Relaxed structures: I41/amd ScVO4(101) on F-43m AlAs(110)

3 cells of ScVO4(101) on 4 of AlAs(110), with [1-1-1] along [001]; the film is strained by +1.4% and −3.4% in the plane and +1.0% along its normal. The learned potential PET-MAD placed the film on the substrate, for up to three pairs of terminations. DFT then relaxed up to 6 Å on each side of the interface, with the rest of the substrate held and the rest of the film rigid, and the same atoms of each slab alone.

The interface (36 Al, 36 As, 96 O, 24 Sc and 24 V atoms), relaxed in r2SCAN+rVV10:
216
Lattice="0 5.6672 0 -16.0292 0 0 0 0 50.4" pbc="T T F"
As -14.03 4.08 7.437
As -10.022 4.08 7.437
As -6.015 4.08 7.437
As -2.008 4.08 7.437
Al -12.025 5.238 8.116
Al -8.018 5.238 8.116
Al -4.011 5.238 8.116
Al -0.003 5.238 8.116
Al -14.025 2.849 9.559
Al -10.018 2.849 9.559
Al -6.01 2.849 9.559
Al -2.003 2.849 9.559
As -12.023 1.425 9.672
As -8.015 1.425 9.672
As -4.008 1.425 9.672
As -0.001 1.425 9.672
As -14.025 4.222 11.635
As -10.017 4.222 11.635
As -6.01 4.222 11.635
As -2.003 4.222 11.635
Al -12.02 5.653 11.675
Al -8.013 5.653 11.675
Al -4.006 5.653 11.675
Al 0.002 5.653 11.675
As -12.022 1.417 13.658
As -8.015 1.417 13.658
As -4.007 1.417 13.658
As 0 1.417 13.658
Al -14.026 2.834 13.658
Al -10.018 2.834 13.658
Al -6.011 2.834 13.658
Al -2.004 2.834 13.658
Al -12.022 0 15.661
Al -8.015 0 15.661
Al -4.007 0 15.661
Al 0 0 15.661
As -14.026 4.25 15.661
As -10.018 4.25 15.661
As -6.011 4.25 15.661
As -2.004 4.25 15.661
As -12.022 1.417 17.665
As -8.015 1.417 17.665
As -4.007 1.417 17.665
As 0 1.417 17.665
Al -14.026 2.834 17.665
Al -10.018 2.834 17.665
Al -6.011 2.834 17.665
Al -2.004 2.834 17.665
As -14.046 4.286 19.603
As -9.98 4.255 19.639
Al -11.994 5.627 19.621
Al -8.013 0.039 19.723
Al -3.981 0.001 19.679
Al -0.023 0.031 19.701
As -1.985 4.222 19.715
As -6.013 4.259 19.684
As -11.978 1.44 21.54
Al -13.985 2.784 21.508
As -3.971 1.515 21.67
Al -6.075 2.806 21.674
Al -10.046 2.921 21.68
As -15.974 1.361 21.791
As -8.087 1.426 21.808
Al -1.905 2.887 21.81
Al -3.945 5.381 23.258
Al -12.104 0.03 23.488
As -13.795 3.941 23.57
As -6.046 4.237 23.625
Al -15.765 5.326 23.643
As -10.154 4.247 23.72
Al -8.112 5.593 23.802
As -1.947 4.216 23.928
O -12.509 1.011 25.04
O -15.393 0.302 25.339
O -7.884 0.36 25.584
Sc -11.734 3.016 25.709
V -13.713 0.167 26.069
O -10.037 1.929 26.059
Sc -6.46 4.556 26.242
O -2.61 2.041 26.329
Sc -1.091 0.833 26.354
O -4.613 3.816 26.414
O -13.245 4.289 26.424
O -5.327 0.769 26.558
O -15.911 2.73 26.596
O -10.523 4.671 26.568
V -8.582 1.578 26.751
O -7.644 3.016 26.865
V -3.111 3.503 27.033
O -2.063 4.925 27.137
O -13.712 0.914 27.551
O -11.637 2.851 28.043
V -5.324 0.635 28.197
V -15.807 2.547 28.221
V -10.726 4.315 28.157
O -6.358 4.914 28.342
O -0.653 1.043 28.382
O -8.772 1.153 28.392
O -3.295 3.324 28.729
O -3.793 0.537 28.981
O -5.92 2.018 29.004
O -14.291 2.795 29.031
O -9.23 4.175 29.029
O -11.412 5.631 29.031
O -0.511 3.824 29.084
Sc -1.991 5.251 29.328
Sc -12.614 1.611 29.36
Sc -7.36 3.429 29.407
Sc -9.456 0.354 30.288
Sc -4.08 2.289 30.378
Sc -14.828 4.139 30.547
O -10.874 1.841 30.705
O -2.242 1.439 30.795
O -5.511 3.717 30.808
O -7.62 5.187 30.793
O -0.174 5.603 30.816
O -12.931 3.382 30.852
O -13.487 0.44 31.001
O -8.093 2.294 31.007
O -2.708 4.247 31.047
O -5.12 0.789 31.523
O -15.806 2.678 31.523
O -10.463 4.567 31.523
V -0.768 1.301 31.613
V -11.454 3.19 31.613
V -6.111 5.079 31.613
V -13.55 0.22 32.705
V -8.207 2.109 32.705
V -2.864 3.998 32.705
O -9.198 0.731 32.796
O -3.855 2.62 32.796
O -14.541 4.509 32.796
O -0.932 1.076 33.286
O -11.618 2.965 33.286
O -6.275 4.854 33.286
O -12.073 0.125 33.555
O -14.142 1.567 33.566
O -6.73 2.014 33.555
O -8.799 3.456 33.566
O -1.387 3.903 33.555
O -3.456 5.345 33.566
Sc -4.893 1.13 33.925
Sc -15.579 3.019 33.925
Sc -10.236 4.908 33.925
Sc -1.683 0.006 34.977
Sc -12.369 1.895 34.977
Sc -7.026 3.784 34.977
O -10.531 1.017 35.349
O -3.121 1.456 35.338
O -5.188 2.906 35.349
O -13.807 3.345 35.338
O -15.874 4.795 35.349
O -8.464 5.234 35.338
O -5.645 0.062 35.618
O -0.302 1.951 35.618
O -10.989 3.84 35.618
O -13.407 0.405 36.108
O -8.063 2.294 36.108
O -2.72 4.183 36.108
V -9.054 0.916 36.198
V -3.711 2.805 36.198
V -14.397 4.694 36.198
V -0.464 1.725 37.29
V -11.15 3.614 37.29
V -5.807 5.503 37.29
O -1.455 0.347 37.38
O -12.141 2.236 37.38
O -6.798 4.125 37.38
O -9.218 0.692 37.87
O -3.875 2.581 37.87
O -14.561 4.47 37.87
O -6.411 1.2 38.118
O -15.007 1.605 38.118
O -1.068 3.089 38.118
O -9.664 3.494 38.118
O -11.755 4.978 38.118
O -4.321 5.383 38.118
Sc -13.207 0.705 38.588
Sc -7.864 2.594 38.588
Sc -2.521 4.483 38.588
Sc -4.604 1.546 39.487
Sc -15.29 3.435 39.487
Sc -9.947 5.324 39.487
O -2.824 0.637 39.92
O -11.398 1.032 39.918
O -13.51 2.526 39.92
O -6.055 2.921 39.918
O -8.167 4.415 39.92
O -0.711 4.81 39.918
O -8.56 1.611 40.384
O -3.216 3.5 40.384
O -13.902 5.389 40.384
O -5.639 0.08 40.589
O -0.296 1.969 40.589
O -10.982 3.858 40.589
V -1.306 0.542 40.694
V -11.992 2.431 40.694
V -6.649 4.32 40.694
V -8.686 1.436 42.109
V -3.343 3.325 42.109
V -14.029 5.214 42.109
O -9.672 0.042 42.241
O -4.329 1.931 42.241
O -15.015 3.82 42.241
O -1.389 0.424 42.321
O -12.075 2.313 42.321
O -6.732 4.202 42.321
Sc -5.45 0.344 42.597
Sc -0.107 2.232 42.597
Sc -10.793 4.122 42.597
O -14.755 0.838 42.923
O -7.228 1.183 42.922
O -9.412 2.727 42.923
O -1.884 3.072 42.922
O -4.069 4.616 42.923
O -12.571 4.962 42.922

The strained slab of I41/amd ScVO4(101) alone (96 O, 24 Sc and 24 V atoms), relaxed in r2SCAN+rVV10:
144
Lattice="0 5.6672 0 -16.0292 0 0 0 0 30.24" pbc="T T F"
O -7.836 0.313 6.669
O -10.019 1.852 6.669
O -2.491 2.203 6.669
O -4.673 3.744 6.668
O -13.177 4.093 6.669
O -15.361 5.632 6.669
Sc -1.103 0.813 6.972
Sc -11.789 2.703 6.971
Sc -6.445 4.592 6.969
O -5.169 0.73 7.261
O -15.855 2.619 7.261
O -10.511 4.507 7.26
O -12.91 1.122 7.372
O -7.567 3.01 7.361
O -2.223 4.899 7.373
V -8.555 1.611 7.477
V -3.211 3.499 7.479
V -13.898 5.389 7.479
V -5.256 0.605 8.888
V -15.941 2.496 8.889
V -10.597 4.385 8.887
O -0.92 1.068 8.993
O -11.606 2.958 8.993
O -6.264 4.845 8.991
O -8.683 1.431 9.2
O -3.344 3.313 9.2
O -14.029 5.204 9.201
O -11.197 0.118 9.659
O -3.736 0.51 9.661
O -5.856 2.005 9.66
O -14.421 2.4 9.661
O -0.513 3.894 9.661
O -9.076 4.292 9.658
Sc -12.65 1.484 10.096
Sc -7.308 3.372 10.096
Sc -1.964 5.262 10.096
Sc -9.373 0.455 10.985
Sc -4.031 2.343 10.987
Sc -14.716 4.232 10.988
O -2.239 1.431 11.472
O -10.84 1.829 11.473
O -12.925 3.32 11.472
O -5.498 3.717 11.473
O -7.582 5.21 11.472
O -0.154 5.607 11.473
O -13.411 0.416 11.686
O -8.069 2.306 11.686
O -2.725 4.194 11.686
O -5.097 0.807 12.198
O -15.783 2.696 12.198
O -10.44 4.585 12.198
V -0.745 1.318 12.288
V -11.431 3.207 12.288
V -6.088 5.096 12.288
V -13.527 0.238 13.38
V -8.184 2.127 13.38
V -2.841 4.016 13.38
O -9.175 0.749 13.471
O -3.832 2.638 13.471
O -14.518 4.527 13.471
O -0.909 1.094 13.961
O -11.595 2.982 13.961
O -6.252 4.872 13.961
O -12.05 0.142 14.23
O -14.119 1.585 14.24
O -6.707 2.031 14.23
O -8.776 3.474 14.24
O -1.363 3.92 14.23
O -3.433 5.363 14.24
Sc -4.87 1.148 14.6
Sc -15.556 3.037 14.6
Sc -10.213 4.926 14.6
Sc -1.66 0.024 15.653
Sc -12.346 1.913 15.653
Sc -7.003 3.802 15.653
O -10.508 1.035 16.024
O -3.098 1.473 16.013
O -5.165 2.924 16.024
O -13.784 3.362 16.013
O -15.851 4.813 16.024
O -8.441 5.251 16.013
O -5.622 0.08 16.293
O -0.279 1.969 16.293
O -10.966 3.858 16.293
O -13.383 0.423 16.783
O -8.04 2.312 16.783
O -2.697 4.201 16.783
V -9.031 0.934 16.873
V -3.688 2.823 16.873
V -14.374 4.712 16.873
V -0.441 1.742 17.965
V -11.127 3.632 17.965
V -5.784 5.521 17.965
O -1.432 0.364 18.055
O -12.118 2.253 18.055
O -6.775 4.143 18.055
O -9.195 0.709 18.545
O -3.852 2.598 18.545
O -14.538 4.487 18.545
O -6.388 1.217 18.793
O -14.984 1.623 18.793
O -1.045 3.106 18.793
O -9.641 3.512 18.793
O -11.732 4.995 18.793
O -4.298 5.401 18.793
Sc -13.184 0.722 19.263
Sc -7.841 2.611 19.263
Sc -2.498 4.5 19.263
Sc -4.581 1.563 20.162
Sc -15.267 3.452 20.162
Sc -9.924 5.341 20.162
O -2.801 0.655 20.595
O -11.375 1.05 20.593
O -13.487 2.544 20.595
O -6.032 2.939 20.593
O -8.144 4.433 20.595
O -0.688 4.828 20.593
O -8.537 1.629 21.059
O -3.193 3.518 21.059
O -13.88 5.407 21.059
O -5.616 0.097 21.264
O -0.273 1.986 21.264
O -10.959 3.876 21.264
V -1.283 0.56 21.369
V -11.97 2.449 21.369
V -6.626 4.338 21.369
V -8.663 1.454 22.784
V -3.32 3.343 22.784
V -14.006 5.232 22.784
O -9.649 0.06 22.916
O -4.306 1.949 22.916
O -14.992 3.838 22.916
O -1.366 0.442 22.996
O -12.053 2.331 22.996
O -6.709 4.22 22.996
Sc -5.427 0.361 23.272
Sc -0.084 2.25 23.272
Sc -10.77 4.139 23.272
O -14.732 0.856 23.598
O -7.205 1.201 23.597
O -9.389 2.745 23.598
O -1.861 3.09 23.597
O -4.046 4.634 23.598
O -12.548 4.979 23.597
